Relaxed point defects in NiSi (P213)

Each is one defect in a periodic cell, named by the atoms that it adds and removes. Nearby atoms may have rearranged, and its site needn't be the most stable one. Unless it was free, the lattice is the bulk crystal's, which may come from another functional.

Te in place of one Ni atom (Ni35Si36Te), relaxed in r2SCAN:
72
Lattice="0 -4.4644 -8.9289 -8.9289 0 4.4644 -4.4644 8.9289 0" pbc="T T T"
Si -2.615 -2.669 -7.174
Ni -4.911 -1.795 -7.136
Ni -4.953 2.568 -6.954
Ni -2.684 -0.438 -6.273
Si -4.819 -3.999 -6.244
Ni -7.134 -0.445 -6.225
Si -4.91 0.392 -6.208
Ni -7.074 4.047 -6.193
Si -4.81 4.925 -6.156
Ni -1.787 -2.665 -4.906
Ni -6.191 -2.609 -4.922
Si -4.017 -1.784 -4.902
Ni -10.629 1.852 -4.884
Si -8.451 2.715 -4.888
Si -3.999 2.684 -4.864
Si -8.464 -1.675 -4.816
Ni -6.221 1.8 -4.84
Te -8.823 -4.335 -4.362
Si -1.833 -0.472 -4.107
Si -6.25 -0.398 -4.005
Si -10.708 -0.343 -4.005
Ni -8.459 0.535 -3.995
Ni -4.004 0.473 -4.019
Si -6.218 4.042 -4.009
Si -10.601 4.113 -3.99
Ni -8.399 4.933 -4.008
Ni -3.975 4.906 -3.95
Ni -4.946 7.088 -2.751
Si -7.136 -2.677 -2.685
Ni -4.909 -1.76 -2.683
Si -11.612 1.853 -2.684
Si -2.71 1.89 -2.666
Ni -4.924 2.675 -2.662
Si -7.131 6.263 -2.658
Ni -9.387 -1.721 -2.624
Si -7.11 1.809 -2.636
Ni -9.326 2.693 -2.645
Ni -2.798 -0.462 -1.87
Ni -7.143 -0.435 -1.76
Si -9.361 0.464 -1.805
Si -4.927 0.452 -1.818
Ni -7.144 4.005 -1.764
Ni -2.689 4.115 -1.764
Si -4.95 4.838 -1.799
Si -9.323 4.904 -1.789
Ni -11.53 4.014 -1.732
Si -3.948 6.736 -0.644
Ni -10.712 1.776 -0.459
Ni -1.853 2.049 -0.513
Ni -10.695 6.248 -0.454
Si -8.548 7.087 -0.483
Si -8.475 -1.811 -0.421
Ni -6.256 1.769 -0.431
Si -8.486 2.671 -0.415
Si -4.059 2.693 -0.437
Ni -6.326 6.125 -0.445
Si -6.237 -0.445 0.421
Ni -8.439 0.447 0.385
Ni -4.075 0.512 0.424
Si -10.712 4.032 0.448
Si -6.307 3.978 0.476
Ni -4.062 4.835 0.532
Ni -8.499 4.905 0.492
Si -6.652 8.238 0.505
Ni -9.346 2.752 1.796
Si -11.518 6.295 1.766
Ni -9.284 7.153 1.775
Si -7.141 1.755 1.853
Si -7.111 6.209 1.876
Si -9.636 0.527 2.274
Ni -11.358 8.426 2.623
Si -9.354 4.926 2.701

Te in place of one Si atom (Ni36Si35Te), relaxed in r2SCAN:
72
Lattice="0 -4.4644 -8.9289 -8.9289 0 4.4644 -4.4644 8.9289 0" pbc="T T T"
Ni -4.907 2.656 -7.164
Si -2.69 -2.686 -7.109
Si -4.905 -4.031 -6.267
Si -4.89 0.442 -6.271
Si -4.968 4.818 -6.257
Ni -7.137 -0.432 -6.239
Ni -2.694 -0.446 -6.234
Ni -7.19 3.992 -6.238
Ni -6.245 -2.651 -5.046
Si -8.563 -1.798 -4.969
Ni -1.75 -2.67 -4.913
Si -4.016 -1.812 -4.923
Ni -10.702 1.732 -4.916
Ni -6.238 1.826 -4.937
Si -8.502 2.655 -4.874
Si -4.031 2.667 -4.892
Ni -8.575 -4.124 -4.106
Si -6.202 -0.341 -4.054
Si -10.723 3.963 -4.114
Si -10.733 -0.446 -4.03
Si -1.805 -0.426 -4.02
Ni -8.461 0.428 -4.014
Ni -3.99 0.486 -4.024
Si -6.261 4.055 -4.039
Ni -8.497 4.918 -4.004
Ni -4.009 4.923 -4.027
Ni -9.505 -1.783 -2.658
Ni -4.708 -1.692 -2.724
Si -11.574 1.766 -2.683
Si -2.664 1.8 -2.656
Si -7.135 1.851 -2.693
Ni -9.376 2.715 -2.678
Ni -4.909 2.695 -2.688
Si -7.085 6.246 -2.681
Ni -4.927 7.148 -2.657
Te -7.089 -2.631 -2.627
Ni -2.66 -0.442 -1.767
Si -9.386 0.448 -1.814
Si -4.886 0.445 -1.791
Ni -11.592 3.88 -1.784
Ni -7.098 4.013 -1.786
Ni -2.682 3.997 -1.771
Si -4.873 4.896 -1.799
Ni -7.18 -0.234 -1.701
Si -9.271 4.893 -1.735
Ni -6.22 1.826 -0.452
Ni -6.249 6.227 -0.46
Ni -10.701 1.767 -0.445
Ni -1.804 1.758 -0.441
Si -8.48 2.668 -0.444
Si -4.022 2.661 -0.431
Si -8.492 7.14 -0.416
Si -4.023 7.088 -0.448
Si -8.5 -1.736 -0.349
Ni -10.626 6.215 -0.233
Si -6.249 -0.416 0.439
Si -10.741 4.007 0.437
Si -6.256 4.035 0.437
Si -6.299 8.46 0.442
Ni -8.49 0.482 0.466
Ni -4.013 0.455 0.459
Ni -8.449 4.907 0.479
Ni -4.017 4.901 0.454
Ni -9.39 2.691 1.747
Si -7.136 1.826 1.765
Ni -4.905 2.695 1.768
Si -7.126 6.266 1.795
Ni -9.376 7.154 1.831
Si -11.614 6.25 1.851
Si -9.385 0.445 2.638
Ni -7.17 -0.44 2.654
Si -9.353 4.887 2.667
